Relaxed structures: Fm-3m Ir(100) on P42/mnm V8N(110)

10 cells of Ir(100) on 2 of V8N(110), with [01-3] along [001]; the film is strained by +1.2% and −2.5% in the plane and +0.6% along its normal. The learned potential PET-MAD placed the film on the substrate, for up to three pairs of terminations. DFT then relaxed up to 6 Å on each side of the interface, with the rest of the substrate held and the rest of the film rigid, and the same atoms of each slab alone.

The interface (Ir70N8V64), relaxed in r2SCAN+rVV10:
142
Lattice="5.9077 0 0 0 12.2649 0 0 0 38.4" pbc="T T F"
V 0.003 6.124 6.737
V 2.956 6.124 6.737
N 2.946 12.264 7.696
N 5.899 12.264 7.696
V 1.479 4.168 7.857
V 4.433 4.168 7.857
N 1.478 6.133 7.947
N 4.432 6.133 7.947
V 1.478 8.097 7.855
V 4.431 8.097 7.855
V 1.469 1.303 8.044
V 4.423 1.303 8.044
V 1.472 10.957 8.041
V 4.426 10.957 8.041
V 0.001 6.136 9.307
V 2.955 6.136 9.307
V 2.953 3.012 9.456
V 5.907 3.012 9.456
V 2.953 9.249 9.455
V 5.907 9.249 9.455
V 0.001 12.262 9.747
V 2.955 12.262 9.747
V 1.478 4.549 10.867
V 4.432 4.549 10.867
V 1.478 7.716 10.868
V 4.431 7.716 10.868
V 1.477 1.572 11.012
V 4.431 1.572 11.012
V 1.478 10.691 11.013
V 4.431 10.691 11.013
V 0 6.132 12.071
V 2.954 6.132 12.071
V 0 3.141 12.412
V 2.954 3.141 12.412
V 0 9.124 12.412
V 2.954 9.124 12.412
V 0 0 12.614
V 2.954 0 12.614
V 1.477 1.918 13.962
V 4.433 1.918 13.972
V 1.507 4.747 14.013
V 4.461 4.748 14.026
N 0.023 6.141 13.99
N 2.979 6.137 13.993
V 1.5 7.523 14.027
V 4.45 7.525 14.037
V 1.471 10.344 13.99
V 4.41 10.344 13.999
N 1.462 12.262 13.977
N 4.419 12.264 13.972
V 2.922 0.021 15.363
V 5.859 12.207 15.358
V 3.003 3.187 15.549
V 0.049 3.133 15.575
V 0.003 9.105 15.575
V 2.959 9.15 15.625
V 0.044 6.126 15.909
V 2.996 6.141 15.913
V 1.451 1.576 16.782
V 4.412 1.564 16.909
V 1.413 10.706 16.92
V 4.342 10.674 16.95
V 4.602 4.561 17.133
V 1.573 7.695 17.131
V 1.532 4.588 17.195
V 4.399 7.714 17.233
V 2.619 0.262 18.244
V 5.638 12.125 18.26
V 3.174 3.217 18.41
V 0.047 9.186 18.427
V 0.214 2.644 18.496
Ir 5.886 6.323 18.628
Ir 3.182 5.944 18.673
V 2.889 9.581 18.798
Ir 4.246 1.619 19.894
Ir 1.639 7.816 19.877
Ir 5.223 4.239 20.074
Ir 4.308 7.935 20.164
Ir 0.802 0.622 20.279
Ir 1.861 3.088 20.305
Ir 5.471 10.45 20.277
Ir 3.127 11.54 20.327
Ir 0.083 2.444 22.128
Ir 1.327 4.903 22.1
Ir 4.876 6.095 22.095
Ir 0.199 8.535 22.057
Ir 3.7 9.742 22.13
Ir 1.347 11.007 22.141
Ir 4.882 0.022 22.191
Ir 2.548 1.242 22.153
Ir 3.695 3.706 22.151
Ir 2.528 7.327 22.198
Ir 1.909 3.057 24.037
Ir 5.481 4.29 24.039
Ir 3.11 5.492 24.007
Ir 0.738 6.722 24.015
Ir 4.314 7.944 24.041
Ir 1.935 9.182 24.034
Ir 5.471 10.381 24.036
Ir 3.115 11.632 24.046
Ir 0.755 0.605 24.053
Ir 4.286 1.842 24.06
Ir 2.521 1.209 25.964
Ir 0.158 2.436 25.964
Ir 3.702 3.662 25.964
Ir 1.339 4.889 25.964
Ir 4.884 6.115 25.964
Ir 2.521 7.342 25.964
Ir 0.158 8.568 25.964
Ir 3.702 9.795 25.964
Ir 1.339 11.021 25.964
Ir 4.884 12.248 25.964
Ir 0.748 0.594 27.904
Ir 4.293 1.821 27.904
Ir 1.93 3.047 27.904
Ir 5.474 4.274 27.904
Ir 3.111 5.5 27.904
Ir 0.748 6.727 27.904
Ir 4.293 7.953 27.904
Ir 1.93 9.18 27.904
Ir 5.474 10.406 27.904
Ir 3.111 11.633 27.904
Ir 2.522 1.206 29.838
Ir 0.159 2.432 29.838
Ir 3.703 3.659 29.838
Ir 1.34 4.885 29.838
Ir 4.885 6.112 29.838
Ir 2.522 7.338 29.838
Ir 0.159 8.565 29.838
Ir 3.703 9.791 29.838
Ir 1.34 11.018 29.838
Ir 4.885 12.244 29.838
Ir 0.752 0.591 31.678
Ir 4.296 1.818 31.678
Ir 1.933 3.044 31.678
Ir 5.478 4.271 31.678
Ir 3.115 5.497 31.678
Ir 0.752 6.724 31.678
Ir 4.296 7.95 31.678
Ir 1.933 9.177 31.678
Ir 5.478 10.403 31.678
Ir 3.115 11.63 31.678

The strained slab of Fm-3m Ir(100) alone (Ir70), relaxed in r2SCAN+rVV10:
70
Lattice="5.9077 0 0 0 12.2649 0 0 0 25.6" pbc="T T F"
Ir 0.786 0.603 7.096
Ir 4.331 1.829 7.096
Ir 1.968 3.056 7.096
Ir 5.513 4.282 7.096
Ir 3.149 5.508 7.096
Ir 0.786 6.735 7.096
Ir 4.331 7.962 7.096
Ir 1.968 9.188 7.096
Ir 5.513 10.414 7.096
Ir 3.15 11.641 7.096
Ir 2.559 1.216 8.93
Ir 0.196 2.442 8.93
Ir 3.741 3.669 8.93
Ir 1.378 4.896 8.93
Ir 4.922 6.122 8.93
Ir 2.559 7.348 8.93
Ir 0.196 8.575 8.93
Ir 3.741 9.801 8.93
Ir 1.378 11.028 8.93
Ir 4.922 12.254 8.93
Ir 0.787 0.603 10.87
Ir 4.331 1.829 10.87
Ir 1.968 3.056 10.87
Ir 5.513 4.282 10.87
Ir 3.15 5.509 10.87
Ir 0.787 6.735 10.87
Ir 4.331 7.962 10.87
Ir 1.968 9.188 10.87
Ir 5.513 10.415 10.87
Ir 3.15 11.641 10.87
Ir 2.559 1.216 12.8
Ir 0.195 2.443 12.8
Ir 3.74 3.669 12.8
Ir 1.377 4.896 12.8
Ir 4.922 6.122 12.8
Ir 2.559 7.349 12.8
Ir 0.195 8.575 12.8
Ir 3.74 9.802 12.8
Ir 1.377 11.028 12.8
Ir 4.922 12.255 12.8
Ir 0.786 0.601 14.739
Ir 4.331 1.828 14.739
Ir 1.968 3.054 14.739
Ir 5.512 4.281 14.739
Ir 3.149 5.507 14.739
Ir 0.786 6.734 14.739
Ir 4.331 7.96 14.739
Ir 1.968 9.187 14.739
Ir 5.512 10.413 14.739
Ir 3.149 11.64 14.739
Ir 2.559 1.213 16.674
Ir 0.196 2.439 16.674
Ir 3.741 3.666 16.674
Ir 1.378 4.892 16.674
Ir 4.923 6.119 16.674
Ir 2.559 7.345 16.674
Ir 0.196 8.572 16.674
Ir 3.741 9.798 16.674
Ir 1.378 11.025 16.674
Ir 4.923 12.251 16.674
Ir 0.789 0.598 18.513
Ir 4.334 1.825 18.513
Ir 1.971 3.051 18.513
Ir 5.516 4.278 18.513
Ir 3.152 5.504 18.513
Ir 0.789 6.731 18.513
Ir 4.334 7.957 18.513
Ir 1.971 9.184 18.513
Ir 5.516 10.41 18.513
Ir 3.152 11.637 18.513

The interface (Ir70N8V64), relaxed in r2SCAN+rVV10:
142
Lattice="5.9077 0 0 0 12.2649 0 0 0 38.4" pbc="T T F"
V 2.949 12.257 6.747
V 5.903 12.257 6.747
V 1.478 1.515 7.916
V 4.431 1.515 7.916
V 1.474 4.389 7.886
V 4.428 4.389 7.886
V 1.476 7.866 7.888
V 4.43 7.866 7.888
V 1.475 10.748 7.917
V 4.429 10.748 7.917
V 2.952 6.128 8.921
V 5.906 6.128 8.921
V 0.001 3.131 9.312
V 2.955 3.131 9.312
V 0 9.13 9.312
V 2.954 9.13 9.312
V 2.952 0.003 9.508
V 5.906 0.003 9.508
V 1.475 4.754 10.83
V 4.428 4.754 10.83
N 2.952 6.134 10.841
N 5.905 6.134 10.841
V 1.476 7.513 10.828
V 4.43 7.513 10.828
V 1.476 1.908 10.876
V 4.43 1.908 10.876
V 1.477 10.354 10.876
V 4.43 10.354 10.876
N 1.476 12.263 10.918
N 4.43 12.263 10.918
V 2.952 -0.001 12.284
V 5.906 -0.001 12.284
V 0 3.141 12.433
V 2.954 3.141 12.433
V 0 9.124 12.433
V 2.954 9.124 12.433
V 0 6.132 12.774
V 2.954 6.132 12.774
V 1.479 1.575 13.817
V 4.424 1.582 13.913
V 1.478 10.705 13.881
V 4.431 10.707 13.881
V 1.46 4.515 13.963
V 4.421 4.526 13.951
V 1.47 7.736 13.952
V 4.42 7.743 13.953
V 0.038 0.074 15.152
V 2.919 0.069 15.238
V 5.851 2.894 15.407
V 5.881 9.246 15.393
V 2.912 9.296 15.373
V 2.887 2.869 15.461
V 2.921 6.14 15.502
V 5.894 6.172 15.495
V 1.358 4.183 16.82
N 4.441 6.143 16.847
V 1.375 10.932 16.782
V 4.373 4.195 16.857
N 1.448 6.148 16.886
V 4.495 10.925 16.89
V 1.482 8.096 17.015
V 4.304 8.072 16.951
V 4.366 1.269 17.169
N 5.886 12.253 17.155
N 2.931 12.066 17.278
V 1.49 1.041 17.868
V 2.953 6.07 18.109
V 5.883 6.07 18.189
V 5.648 9.087 18.528
V 2.881 10.138 18.547
V 5.59 2.906 18.562
V 2.755 3.541 18.569
Ir 3.497 8.07 19.641
Ir 4.692 4.67 19.964
Ir 3.58 1.96 20.058
Ir 4.74 10.71 20.149
Ir 0.056 0.907 20.196
Ir 2.305 5.77 20.347
Ir 5.904 7.094 20.322
Ir 1.258 9.486 20.299
Ir 2.358 11.928 20.252
Ir 1.164 3.354 20.36
Ir 4.135 0.284 22.151
Ir 1.776 1.531 22.164
Ir 5.266 2.715 22.171
Ir 2.97 3.982 22.197
Ir 0.538 5.174 22.177
Ir 4.126 6.453 22.157
Ir 1.789 7.67 22.164
Ir 5.3 8.915 22.18
Ir 2.99 10.121 22.187
Ir 0.607 11.338 22.155
Ir 5.898 0.907 24.076
Ir 3.526 2.133 24.092
Ir 1.173 3.367 24.087
Ir 4.718 4.583 24.094
Ir 2.357 5.82 24.072
Ir 5.902 7.052 24.07
Ir 3.548 8.276 24.084
Ir 1.183 9.5 24.079
Ir 4.74 10.732 24.097
Ir 2.365 11.952 24.086
Ir 4.132 0.297 26.011
Ir 1.769 1.524 26.011
Ir 5.313 2.751 26.011
Ir 2.95 3.977 26.011
Ir 0.587 5.203 26.011
Ir 4.132 6.43 26.011
Ir 1.769 7.656 26.011
Ir 5.313 8.883 26.011
Ir 2.95 10.109 26.011
Ir 0.587 11.336 26.011
Ir 5.904 0.909 27.951
Ir 3.541 2.136 27.951
Ir 1.178 3.362 27.951
Ir 4.722 4.589 27.951
Ir 2.359 5.815 27.951
Ir 5.904 7.042 27.951
Ir 3.541 8.268 27.951
Ir 1.178 9.495 27.951
Ir 4.722 10.721 27.951
Ir 2.359 11.947 27.951
Ir 4.133 0.294 29.886
Ir 1.77 1.52 29.886
Ir 5.314 2.747 29.886
Ir 2.951 3.974 29.886
Ir 0.588 5.2 29.886
Ir 4.133 6.426 29.886
Ir 1.77 7.653 29.886
Ir 5.314 8.88 29.886
Ir 2.951 10.106 29.886
Ir 0.588 11.332 29.886
Ir 0 0.906 31.725
Ir 3.544 2.132 31.725
Ir 1.181 3.359 31.725
Ir 4.726 4.585 31.725
Ir 2.363 5.812 31.725
Ir 0 7.038 31.725
Ir 3.544 8.265 31.725
Ir 1.181 9.491 31.725
Ir 4.726 10.718 31.725
Ir 2.363 11.944 31.725

The interface (Ir70N8V64), relaxed in r2SCAN+rVV10:
142
Lattice="5.9077 0 0 0 12.2649 0 0 0 38.4" pbc="T T F"
V 2.953 2.817 7.02
V 5.907 2.817 7.02
V 0.004 9.435 7.017
V 2.957 9.435 7.017
V 0.001 12.259 7.09
V 2.955 12.259 7.09
V 1.477 4.472 8.214
V 4.431 4.472 8.214
V 1.479 7.788 8.211
V 4.433 7.788 8.211
V 1.48 1.519 8.437
V 4.434 1.519 8.437
V 1.48 10.739 8.435
V 4.434 10.739 8.435
V 2.953 6.132 9.394
V 5.907 6.132 9.394
V 0.002 3.144 9.79
V 2.955 3.144 9.79
V 0.002 9.121 9.788
V 2.956 9.121 9.788
V 0 12.263 9.985
V 2.954 12.263 9.985
V 1.474 4.758 11.335
V 4.428 4.758 11.335
N 2.951 6.133 11.331
N 5.905 6.133 11.331
V 1.476 7.51 11.336
V 4.43 7.51 11.336
N 1.478 -0.001 11.376
N 4.431 -0.001 11.376
V 1.477 1.921 11.379
V 4.431 1.921 11.379
V 1.478 10.343 11.379
V 4.431 10.343 11.379
V 0 0 12.728
V 2.954 0 12.728
V 0 3.141 12.93
V 2.954 3.141 12.93
V 0 9.124 12.93
V 2.954 9.124 12.93
V 0.005 6.124 13.229
V 2.96 6.132 13.228
V 1.459 1.61 14.369
V 4.415 1.608 14.367
V 1.512 4.493 14.444
V 4.461 4.509 14.434
V 1.48 7.75 14.421
V 4.451 7.759 14.419
V 1.445 10.681 14.358
V 4.426 10.685 14.364
V 2.915 0.02 15.523
V 5.866 0.025 15.554
V 2.973 9.319 15.85
V 3.016 2.999 15.927
V 0.06 6.106 15.933
V 3.076 6.133 15.91
V 5.874 9.295 15.935
V 0.036 2.994 15.972
N 1.588 6.097 17.13
N 4.508 6.205 17.255
V 1.614 8.137 17.33
N 5.856 -0.001 17.458
N 2.904 12.256 17.45
V 1.563 4.129 17.637
V 4.594 4.228 17.609
V 1.458 10.935 17.608
V 1.413 1.255 17.684
V 4.318 1.358 17.656
V 4.311 8.18 17.671
V 4.388 11.01 17.675
V 0.183 6.606 18.396
V 2.962 6.053 18.486
Ir 0.105 9.198 19.176
Ir 5.787 2.771 19.307
Ir 3.534 10.173 19.831
Ir 2.309 1.715 19.947
Ir 3.509 4.081 19.939
Ir 2.29 7.866 19.914
Ir 4.678 0.439 20.013
Ir 1.047 5.111 20.023
Ir 1.153 11.48 20.021
Ir 4.689 6.579 20.246
Ir 0.554 1.051 21.845
Ir 5.242 10.799 21.809
Ir 2.914 12.088 21.815
Ir 4.12 2.258 21.871
Ir 1.699 3.431 21.926
Ir 5.233 4.666 21.947
Ir 2.814 5.875 21.894
Ir 0.581 7.223 21.94
Ir 4.079 8.423 21.893
Ir 1.701 9.637 21.864
Ir 4.675 0.407 23.786
Ir 2.31 1.616 23.802
Ir 5.85 2.858 23.819
Ir 3.469 4.079 23.813
Ir 1.112 5.324 23.82
Ir 4.656 6.545 23.802
Ir 2.323 7.79 23.811
Ir 5.848 9.009 23.798
Ir 3.488 10.248 23.788
Ir 1.123 11.455 23.781
Ir 0.532 1.027 25.728
Ir 4.077 2.253 25.728
Ir 1.714 3.48 25.728
Ir 5.258 4.706 25.728
Ir 2.895 5.933 25.728
Ir 0.532 7.159 25.728
Ir 4.077 8.386 25.728
Ir 1.714 9.612 25.728
Ir 5.258 10.839 25.728
Ir 2.895 12.065 25.728
Ir 4.667 0.412 27.667
Ir 2.304 1.639 27.667
Ir 5.849 2.865 27.667
Ir 3.486 4.091 27.667
Ir 1.123 5.318 27.667
Ir 4.667 6.545 27.667
Ir 2.304 7.771 27.667
Ir 5.849 8.998 27.667
Ir 3.486 10.224 27.667
Ir 1.123 11.45 27.667
Ir 0.533 1.024 29.602
Ir 4.077 2.25 29.602
Ir 1.714 3.477 29.602
Ir 5.259 4.703 29.602
Ir 2.896 5.929 29.602
Ir 0.533 7.156 29.602
Ir 4.077 8.382 29.602
Ir 1.714 9.609 29.602
Ir 5.259 10.835 29.602
Ir 2.896 12.062 29.602
Ir 4.671 0.409 31.441
Ir 2.308 1.635 31.441
Ir 5.852 2.862 31.441
Ir 3.489 4.088 31.441
Ir 1.126 5.315 31.441
Ir 4.671 6.541 31.441
Ir 2.308 7.768 31.441
Ir 5.852 8.994 31.441
Ir 3.489 10.221 31.441
Ir 1.126 11.447 31.441
